Relaxed structures from a DFT study of a proton bound to N at the 180° domain wall on (21-30) in wurtzite AlN

They can include metastable forms and reference structures, such as a clean host or a free molecule. Learned potentials proposed many of the starting structures, and made any amorphous part.

The defect with the wall at one place (Al108HN108, charge +1), relaxed in r2SCAN+rVV10:
217
Lattice="9.9454 0 0 0 8.2116 0 -0.0002 2.931 27.5021" pbc="T T T"
N 2.637 0.239 0.379
N 7.609 0.238 0.376
Al 9.524 0.25 0.39
Al 4.551 0.251 0.394
N 0.149 1.981 0.718
Al 2.064 1.969 0.729
N 5.124 1.981 0.722
Al 7.039 1.967 0.728
N 2.633 5.526 1.401
Al 4.553 5.528 1.416
N 7.606 5.525 1.399
Al 9.526 5.528 1.414
N 0.164 7.277 1.713
Al 2.05 7.271 1.712
N 5.137 7.277 1.715
Al 7.023 7.27 1.71
N 2.648 2.588 2.393
Al 4.538 2.586 2.394
N 7.621 2.588 2.393
Al 9.511 2.586 2.393
N 0.162 4.339 2.73
Al 2.053 4.344 2.728
N 5.135 4.339 2.731
Al 7.026 4.344 2.728
N 2.644 7.865 3.404
Al 4.54 7.867 3.413
N 7.617 7.865 3.403
Al 9.513 7.867 3.412
N 0.158 1.412 3.745
Al 2.055 1.41 3.749
N 5.131 1.412 3.745
Al 7.028 1.41 3.748
N 2.645 4.929 4.421
Al 4.541 4.928 4.426
N 7.618 4.929 4.42
Al 9.514 4.928 4.425
N 0.159 6.688 4.756
Al 2.057 6.689 4.757
N 5.132 6.688 4.756
Al 7.03 6.688 4.756
N 2.645 1.998 5.439
Al 4.543 1.997 5.439
N 7.618 1.998 5.439
Al 9.516 1.997 5.439
N 0.159 3.757 5.775
Al 2.055 3.757 5.771
N 5.132 3.757 5.775
Al 7.028 3.757 5.77
Al 4.542 7.275 6.447
Al 9.515 7.275 6.448
N 2.645 7.273 6.451
N 7.617 7.273 6.451
N 0.158 0.821 6.792
Al 2.054 0.819 6.784
N 5.131 0.82 6.791
Al 7.027 0.819 6.784
N 2.649 4.347 7.465
Al 4.54 4.341 7.468
N 7.622 4.346 7.465
Al 9.512 4.341 7.468
N 0.162 6.097 7.803
Al 2.052 6.099 7.803
N 5.135 6.097 7.802
Al 7.025 6.099 7.803
N 2.651 1.409 8.481
Al 4.537 1.415 8.483
N 7.624 1.409 8.481
Al 9.509 1.415 8.485
N 0.146 3.16 8.796
Al 2.067 3.158 8.782
N 5.12 3.16 8.794
Al 7.04 3.157 8.782
N 2.636 6.705 9.477
Al 4.551 6.717 9.466
N 7.609 6.703 9.478
Al 9.524 6.716 9.469
N 0.149 8.447 9.817
Al 2.064 8.435 9.803
N 5.125 8.447 9.813
Al 7.039 8.434 9.803
Al 0.25 3.769 10.565
N 2.163 3.758 10.567
Al 5.223 3.769 10.563
N 7.136 3.757 10.568
Al 2.736 5.488 10.898
N 4.651 5.5 10.903
Al 7.71 5.487 10.901
N 9.624 5.5 10.909
Al 0.248 9.048 11.587
N 2.167 9.045 11.587
Al 5.222 9.048 11.581
N 7.142 9.044 11.59
Al 2.753 2.578 11.882
N 4.639 2.584 11.901
Al 7.726 2.578 11.885
N 9.612 2.585 11.905
Al 0.267 6.105 12.567
N 2.157 6.107 12.58
Al 5.24 6.104 12.559
N 7.13 6.106 12.583
Al 2.75 7.863 12.897
N 4.642 7.858 12.909
Al 7.726 7.862 12.902
N 9.616 7.858 12.921
Al 0.268 3.176 13.587
N 2.164 3.171 13.593
Al 5.24 3.174 13.581
N 7.135 3.172 13.596
Al 2.752 4.928 13.917
N 4.651 4.931 13.928
Al 7.726 4.929 13.925
N 9.622 4.934 13.94
N 2.159 8.449 14.606
N 7.143 8.445 14.615
Al 0.264 8.451 14.597
Al 5.248 8.45 14.577
Al 2.751 1.995 14.932
N 4.653 1.991 14.943
Al 7.728 1.998 14.935
N 9.624 1.998 14.948
Al 0.267 5.517 15.619
N 2.162 5.516 15.623
Al 5.25 5.516 15.601
N 7.146 5.518 15.636
Al 2.757 7.271 15.928
N 4.644 7.272 15.929
Al 7.734 7.276 15.963
N 9.636 7.282 15.982
Al 0.263 2.582 16.629
N 2.158 2.581 16.639
Al 5.256 2.587 16.613
N 7.152 2.583 16.647
Al 2.756 4.335 16.948
N 4.644 4.334 16.948
Al 7.736 4.348 16.981
N 9.637 4.348 16.999
Al 0.354 7.895 17.617
Al 5.171 7.941 17.564
N 7.084 7.882 17.639
N 2.25 7.863 17.66
Al 7.737 9.618 17.999
N 9.638 9.608 17.998
Al 2.759 9.651 17.999
N 4.649 9.663 18.002
Al 5.17 4.81 18.653
Al 0.352 4.876 18.668
N 2.248 4.926 18.677
N 7.083 4.896 18.672
Al 2.82 6.69 19.019
N 4.819 6.69 19.02
Al 6.908 6.689 19.019
H 8.877 6.697 19.018
N 9.887 6.69 19.02
Al 0.267 10.198 19.698
N 2.162 10.205 19.697
Al 5.258 10.199 19.708
N 7.155 10.202 19.695
Al 7.737 3.76 20.037
N 9.638 3.76 20.023
Al 2.759 3.74 20.06
N 4.646 3.732 20.06
N 2.247 7.272 20.716
N 7.085 7.284 20.743
Al 0.352 7.29 20.77
Al 5.173 7.31 20.839
Al 7.737 9.032 21.058
N 9.637 9.022 21.053
Al 2.757 9.058 21.071
N 4.645 9.063 21.072
Al 0.269 4.34 21.736
N 2.164 4.338 21.733
N 7.146 4.344 21.722
Al 5.25 4.333 21.752
Al 2.757 6.083 22.104
N 4.643 6.08 22.105
Al 7.734 6.1 22.074
N 9.636 6.109 22.059
N 7.144 9.62 22.744
Al 0.264 9.625 22.766
N 2.161 9.622 22.753
Al 5.246 9.633 22.779
Al 2.754 3.169 23.102
N 4.652 3.173 23.095
Al 7.729 3.171 23.092
N 9.623 3.174 23.08
Al 0.263 6.688 23.78
N 2.159 6.685 23.769
Al 5.246 6.683 23.798
N 7.142 6.683 23.759
Al 2.753 8.443 24.113
N 4.652 8.443 24.104
Al 7.728 8.443 24.11
N 9.622 8.446 24.103
Al 0.266 3.754 24.793
N 2.157 3.759 24.779
Al 5.24 3.755 24.803
N 7.13 3.758 24.773
Al 2.752 5.511 25.139
N 4.642 5.509 25.128
Al 7.728 5.51 25.132
N 9.616 5.509 25.116
Al 0.268 9.04 25.814
N 2.154 9.033 25.794
Al 5.24 9.039 25.818
N 7.126 9.032 25.792
Al 2.735 10.781 26.112
N 4.655 10.784 26.111
Al 7.709 10.781 26.108
N 9.628 10.784 26.106
Al 0.249 6.129 26.798
N 2.163 6.117 26.794
Al 5.224 6.129 26.805
N 7.138 6.115 26.79
Al 2.736 7.848 27.135
Al 7.709 7.847 27.132
N 4.65 7.859 27.132
N 9.623 7.859 27.129

The defect with the wall at one place (Al108HN108, charge +1), relaxed in r2SCAN+rVV10:
217
Lattice="9.9454 0 0 0 8.2116 0 -0.0002 2.931 27.5021" pbc="T T T"
N 2.648 0.238 0.375
N 7.621 0.239 0.374
Al 4.562 0.25 0.369
Al 9.535 0.251 0.372
N 0.161 1.981 0.715
Al 2.075 1.968 0.708
N 5.133 1.981 0.71
Al 7.048 1.969 0.705
N 2.643 5.525 1.397
Al 4.563 5.529 1.388
N 7.618 5.526 1.394
Al 9.536 5.529 1.394
N 0.173 7.278 1.712
Al 2.059 7.27 1.692
N 5.146 7.277 1.708
Al 7.032 7.27 1.689
N 2.655 2.587 2.39
Al 4.545 2.585 2.366
N 7.628 2.588 2.387
Al 9.518 2.586 2.373
N 0.169 4.339 2.728
Al 2.058 4.343 2.709
N 5.142 4.339 2.716
Al 7.034 4.344 2.703
N 2.649 7.865 3.403
Al 4.545 7.866 3.388
N 7.62 7.864 3.4
Al 9.517 7.869 3.393
N 0.163 1.415 3.746
Al 2.059 1.41 3.731
N 5.134 1.412 3.735
Al 7.032 1.409 3.724
N 2.641 4.926 4.422
Al 4.536 4.932 4.384
N 7.626 4.93 4.413
Al 9.52 4.933 4.404
Al 2.057 6.691 4.742
N 5.131 6.684 4.75
Al 7.034 6.688 4.739
N 0.161 6.691 4.755
N 2.639 2 5.442
Al 4.535 1.997 5.408
N 7.623 1.998 5.429
Al 9.517 1.999 5.426
N 5.141 3.754 5.736
Al 7.028 3.752 5.735
N 0.149 3.763 5.788
Al 2.051 3.757 5.769
Al 4.528 7.28 6.42
N 7.626 7.274 6.445
Al 9.522 7.275 6.436
N 2.632 7.277 6.454
N 0.148 0.829 6.805
Al 2.049 0.829 6.787
N 5.141 0.815 6.755
Al 7.028 0.816 6.755
N 2.701 4.363 7.446
Al 4.614 4.423 7.37
Al 9.431 4.377 7.424
N 7.535 4.344 7.467
N 0.146 6.09 7.804
Al 2.047 6.099 7.806
N 5.136 6.144 7.809
Al 7.026 6.133 7.806
Al 4.615 1.291 8.46
N 2.701 1.377 8.479
N 7.537 1.407 8.484
Al 9.433 1.357 8.475
H 0.908 3.181 8.825
Al 2.877 3.17 8.825
N 4.966 3.172 8.826
Al 6.965 3.171 8.826
N 9.843 3.171 8.826
N 2.629 6.684 9.502
Al 4.526 6.681 9.515
N 7.623 6.686 9.503
Al 9.518 6.68 9.505
N 0.147 8.453 9.83
Al 2.048 8.453 9.843
N 5.138 8.425 9.867
Al 7.026 8.433 9.866
N 2.7 3.765 10.549
N 7.538 3.754 10.523
Al 4.611 3.791 10.646
Al 9.433 3.772 10.577
N 0.147 5.503 10.86
Al 2.048 5.513 10.865
N 5.14 5.545 10.878
Al 7.028 5.54 10.877
N 2.638 9.037 11.528
N 7.621 9.031 11.539
Al 9.516 9.033 11.543
Al 4.535 9.026 11.558
N 0.149 2.591 11.865
Al 2.05 2.582 11.881
N 5.141 2.562 11.911
Al 7.028 2.565 11.911
N 2.64 6.102 12.55
Al 4.538 6.115 12.586
N 7.623 6.103 12.56
Al 9.521 6.106 12.573
N 0.162 7.867 12.887
Al 2.055 7.864 12.899
N 5.133 7.866 12.902
Al 7.031 7.862 12.908
N 2.642 3.164 13.566
Al 4.539 3.165 13.605
N 7.626 3.167 13.575
Al 9.522 3.17 13.587
N 0.162 4.928 13.91
Al 2.057 4.925 13.917
N 5.133 4.925 13.911
Al 7.032 4.924 13.92
Al 4.545 8.448 14.609
Al 9.519 8.447 14.6
N 2.654 8.451 14.58
N 7.628 8.452 14.585
N 0.169 1.991 14.922
Al 2.057 1.991 14.939
N 5.142 1.99 14.935
Al 7.033 1.992 14.946
N 2.659 5.513 15.598
Al 4.545 5.521 15.624
N 7.631 5.514 15.601
Al 9.517 5.521 15.621
N 0.157 7.266 15.912
Al 2.076 7.262 15.914
N 5.13 7.265 15.918
Al 7.049 7.263 15.918
N 2.647 2.597 16.597
Al 4.561 2.611 16.612
N 7.621 2.599 16.601
Al 9.535 2.61 16.605
N 0.162 4.341 16.935
Al 2.076 4.329 16.939
N 5.135 4.341 16.938
Al 7.049 4.329 16.941
Al 0.261 7.874 17.699
N 2.175 7.862 17.685
Al 5.234 7.875 17.703
N 7.148 7.864 17.688
Al 2.746 9.592 18.037
N 4.661 9.605 18.03
Al 7.721 9.593 18.038
N 9.636 9.605 18.027
Al 0.259 4.94 18.722
N 2.179 4.937 18.708
Al 5.232 4.941 18.725
N 7.152 4.939 18.71
Al 2.762 6.683 19.019
N 4.648 6.689 19.023
Al 7.735 6.684 19.02
N 9.621 6.689 19.022
Al 0.274 10.21 19.701
N 2.164 10.212 19.701
Al 5.247 10.21 19.703
N 7.137 10.212 19.702
Al 2.759 3.756 20.036
N 4.65 3.751 20.04
Al 7.732 3.757 20.037
N 9.623 3.751 20.039
Al 0.272 7.279 20.72
N 2.168 7.277 20.712
Al 5.244 7.279 20.721
N 7.141 7.277 20.713
Al 2.756 9.034 21.057
N 4.654 9.036 21.054
Al 7.729 9.034 21.057
N 9.626 9.036 21.053
Al 0.271 4.34 21.734
N 2.167 4.341 21.729
Al 5.243 4.34 21.735
N 7.14 4.341 21.73
Al 2.755 6.101 22.065
N 4.653 6.1 22.065
Al 7.728 6.101 22.065
N 9.626 6.1 22.065
Al 0.269 9.621 22.748
N 2.167 9.622 22.748
Al 5.241 9.621 22.748
N 7.14 9.622 22.748
Al 2.757 3.17 23.079
N 4.653 3.169 23.084
Al 7.73 3.17 23.079
N 9.626 3.169 23.084
Al 0.27 6.687 23.757
N 2.167 6.685 23.759
Al 5.243 6.687 23.756
N 7.14 6.685 23.759
Al 2.758 8.443 24.093
N 4.654 8.444 24.1
Al 7.731 8.443 24.093
N 9.627 8.444 24.101
Al 0.272 3.754 24.777
N 2.163 3.759 24.774
Al 5.245 3.754 24.776
N 7.136 3.759 24.774
Al 2.76 5.511 25.112
N 4.65 5.509 25.111
Al 7.733 5.511 25.112
N 9.623 5.51 25.112
Al 0.275 9.039 25.793
N 2.161 9.032 25.79
Al 5.248 9.039 25.792
N 7.134 9.033 25.79
Al 2.744 10.781 26.091
N 4.664 10.784 26.103
Al 7.718 10.781 26.09
N 9.638 10.784 26.105
Al 0.261 6.128 26.778
N 2.176 6.115 26.787
Al 5.233 6.129 26.775
N 7.149 6.117 26.785
Al 2.745 7.847 27.112
Al 7.721 7.848 27.112
N 4.66 7.859 27.122
N 9.635 7.859 27.126

The defect with the wall at one place (Al108HN108, charge +1), relaxed in r2SCAN+rVV10:
217
Lattice="9.9454 0 0 0 8.2116 0 -0.0002 2.931 27.5021" pbc="T T T"
N 2.642 0.24 0.377
N 7.614 0.239 0.376
Al 4.556 0.251 0.382
Al 9.528 0.251 0.381
N 0.154 1.982 0.716
Al 2.069 1.969 0.718
N 5.127 1.981 0.716
Al 7.042 1.969 0.718
N 2.638 5.526 1.398
Al 4.558 5.528 1.404
N 7.611 5.526 1.398
Al 9.531 5.528 1.404
N 0.168 7.277 1.711
Al 2.054 7.271 1.7
N 5.142 7.277 1.71
Al 7.027 7.271 1.7
N 2.652 2.588 2.39
Al 4.542 2.586 2.382
N 7.625 2.588 2.39
Al 9.515 2.586 2.382
N 0.167 4.339 2.728
Al 2.057 4.344 2.717
N 5.139 4.339 2.727
Al 7.03 4.344 2.717
N 2.648 7.865 3.401
Al 4.544 7.867 3.399
N 7.621 7.865 3.402
Al 9.517 7.867 3.401
N 0.162 1.413 3.743
Al 2.059 1.41 3.737
N 5.135 1.412 3.742
Al 7.032 1.41 3.737
N 2.648 4.929 4.418
Al 4.545 4.928 4.414
N 7.622 4.928 4.419
Al 9.517 4.928 4.415
Al 2.06 6.689 4.745
Al 7.034 6.688 4.746
N 0.161 6.688 4.755
N 5.135 6.688 4.751
N 2.648 1.998 5.437
Al 4.546 1.997 5.428
N 7.621 1.997 5.437
Al 9.519 1.997 5.429
N 0.162 3.756 5.774
Al 2.058 3.757 5.76
N 5.134 3.756 5.771
Al 7.03 3.757 5.76
N 2.647 7.274 6.446
Al 4.545 7.276 6.431
N 7.62 7.272 6.45
Al 9.516 7.276 6.438
N 0.161 0.821 6.791
Al 2.057 0.819 6.774
N 5.132 0.82 6.789
Al 7.028 0.818 6.774
N 2.651 4.346 7.464
Al 4.543 4.34 7.456
N 7.624 4.346 7.463
Al 9.513 4.341 7.458
N 0.162 6.097 7.802
Al 2.05 6.1 7.788
N 5.137 6.097 7.791
Al 7.028 6.098 7.796
N 2.653 1.411 8.482
Al 4.541 1.416 8.475
N 7.625 1.406 8.479
Al 9.509 1.415 8.475
N 0.141 3.162 8.799
Al 2.062 3.158 8.771
N 5.128 3.159 8.79
Al 7.049 3.156 8.774
Al 4.544 6.724 9.436
N 2.63 6.71 9.468
N 7.614 6.695 9.481
Al 9.526 6.717 9.46
N 0.144 8.449 9.818
Al 2.058 8.439 9.796
N 5.132 8.442 9.812
Al 7.051 8.43 9.798
Al 5.235 3.769 10.548
Al 0.249 3.769 10.565
N 2.159 3.758 10.564
N 7.148 3.758 10.573
Al 2.74 5.484 10.872
N 4.643 5.496 10.868
Al 7.722 5.486 10.906
N 9.639 5.508 10.921
Al 0.239 9.046 11.585
N 2.157 9.043 11.588
N 7.158 9.043 11.59
Al 5.239 9.051 11.569
Al 2.755 2.57 11.861
N 4.632 2.576 11.87
Al 7.733 2.582 11.894
N 9.623 2.591 11.923
Al 0.35 6.139 12.535
Al 5.173 6.187 12.476
N 2.238 6.108 12.582
N 7.075 6.128 12.557
N 9.628 7.846 12.923
Al 2.754 7.893 12.918
N 4.639 7.9 12.926
Al 7.734 7.86 12.916
Al 0.35 3.122 13.592
Al 5.165 3.056 13.577
N 7.078 3.138 13.591
N 2.246 3.169 13.597
Al 2.816 4.932 13.94
N 4.815 4.935 13.938
Al 6.903 4.93 13.937
N 9.884 4.934 13.943
H 8.873 4.942 13.962
Al 0.265 8.439 14.622
N 2.159 8.445 14.619
Al 5.257 8.44 14.632
N 7.152 8.443 14.616
N 9.636 2.001 14.943
Al 2.755 1.981 14.979
N 4.644 1.973 14.98
Al 7.732 2.002 14.955
N 2.248 5.514 15.638
Al 0.353 5.533 15.692
N 7.084 5.525 15.661
Al 5.171 5.551 15.758
Al 2.756 7.3 15.992
N 4.644 7.304 15.993
Al 7.736 7.273 15.979
N 9.636 7.263 15.975
N 7.146 2.585 16.643
Al 0.268 2.582 16.658
N 2.163 2.579 16.654
Al 5.25 2.574 16.672
Al 2.757 4.325 17.025
N 4.644 4.322 17.025
Al 7.734 4.342 16.994
N 9.636 4.351 16.98
Al 0.265 7.867 17.686
N 2.162 7.863 17.673
Al 5.249 7.875 17.698
N 7.145 7.861 17.663
Al 2.753 9.62 18.026
N 4.652 9.625 18.016
Al 7.729 9.623 18.016
N 9.624 9.625 18.002
Al 0.264 4.93 18.702
N 2.16 4.929 18.689
Al 5.248 4.925 18.72
N 7.144 4.927 18.678
Al 2.753 6.688 19.037
N 4.653 6.686 19.023
Al 7.728 6.689 19.034
N 9.624 6.689 19.023
Al 0.266 10.208 19.711
N 2.163 10.209 19.703
Al 5.24 10.209 19.72
N 7.137 10.207 19.697
N 4.649 3.754 20.049
Al 7.727 3.754 20.049
N 9.622 3.754 20.037
Al 2.751 3.755 20.055
Al 0.266 7.276 20.728
N 2.164 7.275 20.717
Al 5.238 7.275 20.731
N 7.135 7.275 20.714
Al 2.751 9.034 21.067
N 4.649 9.033 21.057
Al 7.725 9.034 21.063
N 9.622 9.034 21.053
Al 0.264 4.342 21.742
N 2.161 4.343 21.734
Al 5.238 4.341 21.748
N 7.135 4.342 21.729
Al 2.751 6.101 22.08
N 4.648 6.1 22.071
Al 7.724 6.101 22.078
N 9.621 6.101 22.069
N 2.161 9.621 22.75
N 7.135 9.621 22.748
Al 0.263 9.621 22.757
Al 5.236 9.62 22.76
Al 2.751 3.169 23.091
N 4.647 3.168 23.088
Al 7.725 3.169 23.089
N 9.62 3.169 23.084
Al 0.264 6.688 23.768
N 2.161 6.686 23.764
Al 5.237 6.688 23.77
N 7.134 6.685 23.762
Al 2.752 8.443 24.105
N 4.648 8.445 24.104
Al 7.725 8.443 24.103
N 9.621 8.445 24.102
Al 0.266 3.754 24.787
N 2.156 3.759 24.776
Al 5.239 3.754 24.789
N 7.13 3.759 24.775
Al 2.754 5.511 25.124
N 4.644 5.51 25.115
Al 7.727 5.511 25.123
N 9.616 5.51 25.114
Al 0.268 9.039 25.804
N 2.154 9.033 25.793
Al 5.241 9.039 25.805
N 7.127 9.033 25.792
Al 2.737 10.782 26.102
N 4.657 10.784 26.107
Al 7.711 10.782 26.101
N 9.63 10.784 26.106
Al 0.253 6.129 26.788
N 2.168 6.117 26.789
Al 5.226 6.129 26.788
N 7.141 6.116 26.789
Al 2.74 7.848 27.124
Al 7.713 7.848 27.123
N 4.654 7.859 27.128
N 9.627 7.859 27.127

The defect with the wall at one place (Al108HN108, charge +1), relaxed in r2SCAN+rVV10:
217
Lattice="9.9454 0 0 0 8.2116 0 -0.0002 2.931 27.5021" pbc="T T T"
N 2.643 0.24 0.376
N 7.616 0.239 0.376
Al 4.557 0.25 0.381
Al 9.53 0.25 0.381
N 0.156 1.981 0.715
Al 2.071 1.969 0.717
N 5.129 1.981 0.714
Al 7.044 1.969 0.717
N 2.64 5.526 1.397
Al 4.56 5.528 1.403
N 7.613 5.526 1.398
Al 9.532 5.528 1.404
N 0.17 7.277 1.711
Al 2.056 7.271 1.699
N 5.144 7.276 1.709
Al 7.029 7.271 1.7
N 2.654 2.589 2.388
Al 4.544 2.587 2.379
N 7.627 2.589 2.389
Al 9.517 2.587 2.381
N 0.168 4.339 2.729
Al 2.059 4.344 2.717
N 5.142 4.339 2.726
Al 7.032 4.344 2.718
N 2.65 7.865 3.399
Al 4.546 7.866 3.398
N 7.623 7.865 3.401
Al 9.519 7.867 3.401
N 0.165 1.413 3.74
Al 2.061 1.41 3.734
N 5.137 1.412 3.738
Al 7.034 1.41 3.735
N 2.651 4.929 4.418
Al 4.547 4.929 4.412
N 7.624 4.929 4.419
Al 9.52 4.929 4.416
Al 2.062 6.689 4.743
N 5.138 6.688 4.749
Al 7.036 6.689 4.745
N 0.164 6.689 4.756
N 2.651 1.998 5.432
Al 4.548 1.996 5.422
N 7.624 1.998 5.432
Al 9.521 1.997 5.425
N 0.165 3.755 5.774
Al 2.062 3.756 5.76
N 5.138 3.754 5.767
Al 7.035 3.755 5.763
N 2.65 7.276 6.445
Al 4.549 7.276 6.431
N 7.624 7.277 6.449
Al 9.521 7.277 6.442
N 0.165 0.825 6.787
Al 2.06 0.823 6.771
N 5.136 0.822 6.783
Al 7.032 0.824 6.772
Al 4.548 4.341 7.446
N 2.65 4.34 7.463
N 7.622 4.34 7.466
Al 9.518 4.343 7.454
N 0.161 6.1 7.806
Al 2.055 6.098 7.779
N 5.138 6.099 7.79
Al 7.035 6.098 7.785
N 2.653 1.412 8.477
Al 4.546 1.406 8.467
N 7.626 1.414 8.476
Al 9.515 1.411 8.471
N 0.162 3.168 8.824
Al 2.051 3.164 8.801
N 5.143 3.161 8.807
Al 7.034 3.166 8.811
N 2.654 6.695 9.481
Al 4.536 6.703 9.458
N 7.629 6.682 9.498
Al 9.517 6.692 9.493
N 0.141 8.442 9.809
Al 2.061 8.439 9.787
N 5.133 8.436 9.803
Al 7.057 8.436 9.789
N 2.636 3.762 10.481
Al 4.545 3.774 10.454
N 7.615 3.774 10.499
Al 9.536 3.793 10.488
N 0.184 5.523 10.839
Al 2.101 5.499 10.795
N 5.099 5.511 10.795
Al 7.023 5.5 10.803
Al 0.239 9.048 11.575
N 2.15 9.033 11.582
N 7.156 9.038 11.585
Al 5.242 9.051 11.561
Al 2.738 2.545 11.894
N 4.644 2.557 11.891
Al 7.719 2.564 11.924
N 9.636 2.578 11.94
Al 5.124 6.183 12.512
Al 0.336 6.146 12.581
N 2.266 6.103 12.597
N 7.077 6.13 12.583
Al 7.732 7.848 12.91
N 9.624 7.849 12.922
Al 2.753 7.887 12.915
N 4.633 7.907 12.925
Al 0.344 3.122 13.589
Al 5.168 3.052 13.576
N 7.073 3.14 13.598
N 2.234 3.169 13.601
Al 2.817 4.927 13.941
N 4.804 4.925 13.945
Al 6.905 4.934 13.938
H 8.863 4.935 14.021
N 9.87 4.93 13.955
Al 0.261 8.444 14.624
N 2.155 8.445 14.617
Al 5.256 8.442 14.631
N 7.151 8.444 14.614
N 9.632 2.003 14.948
Al 2.752 1.979 14.983
N 4.641 1.974 14.984
Al 7.731 1.999 14.96
N 2.248 5.512 15.641
Al 0.357 5.533 15.702
N 7.081 5.523 15.664
Al 5.169 5.549 15.762
Al 2.755 7.3 15.991
N 4.643 7.303 15.991
Al 7.732 7.273 15.977
N 9.634 7.262 15.974
N 7.144 2.584 16.645
Al 0.266 2.582 16.66
N 2.161 2.578 16.657
Al 5.248 2.573 16.675
Al 2.757 4.324 17.029
N 4.642 4.321 17.029
Al 7.732 4.341 16.997
N 9.634 4.351 16.984
Al 0.264 7.867 17.687
N 2.16 7.862 17.673
Al 5.247 7.874 17.698
N 7.143 7.861 17.663
Al 2.752 9.619 18.027
N 4.651 9.623 18.018
Al 7.728 9.621 18.017
N 9.623 9.625 18.004
Al 0.263 4.929 18.706
N 2.159 4.929 18.692
Al 5.247 4.924 18.722
N 7.143 4.926 18.681
Al 2.752 6.688 19.037
N 4.652 6.686 19.024
Al 7.727 6.689 19.034
N 9.623 6.689 19.024
Al 0.265 10.207 19.713
N 2.162 10.208 19.704
Al 5.239 10.208 19.721
N 7.136 10.207 19.699
N 9.621 3.753 20.04
Al 2.751 3.754 20.057
N 4.648 3.753 20.051
Al 7.726 3.753 20.05
Al 0.266 7.275 20.728
N 2.163 7.275 20.717
Al 5.238 7.275 20.731
N 7.135 7.274 20.715
Al 2.751 9.033 21.068
N 4.648 9.032 21.058
Al 7.724 9.033 21.064
N 9.621 9.034 21.054
Al 0.264 4.341 21.743
N 2.16 4.342 21.735
Al 5.238 4.341 21.749
N 7.135 4.342 21.731
Al 2.751 6.101 22.08
N 4.648 6.1 22.071
Al 7.724 6.101 22.078
N 9.621 6.1 22.069
N 7.135 9.621 22.748
Al 0.263 9.62 22.758
N 2.161 9.621 22.75
Al 5.236 9.62 22.761
Al 2.751 3.168 23.092
N 4.647 3.168 23.089
Al 7.725 3.168 23.09
N 9.62 3.168 23.085
Al 0.264 6.688 23.768
N 2.161 6.686 23.764
Al 5.237 6.688 23.769
N 7.134 6.685 23.762
Al 2.752 8.443 24.105
N 4.648 8.444 24.104
Al 7.725 8.443 24.103
N 9.621 8.444 24.102
Al 0.266 3.754 24.787
N 2.157 3.759 24.777
Al 5.239 3.753 24.789
N 7.13 3.759 24.776
Al 2.754 5.511 25.124
N 4.644 5.509 25.115
Al 7.727 5.511 25.123
N 9.617 5.509 25.114
Al 0.269 9.039 25.804
N 2.155 9.033 25.793
Al 5.242 9.039 25.805
N 7.128 9.033 25.792
Al 2.739 10.781 26.101
N 4.658 10.783 26.106
Al 7.712 10.781 26.101
N 9.631 10.783 26.106
Al 0.255 6.129 26.787
N 2.169 6.117 26.788
Al 5.228 6.129 26.787
N 7.143 6.117 26.788
Al 2.741 7.847 27.123
Al 7.714 7.847 27.123
N 4.655 7.858 27.127
N 9.628 7.859 27.127
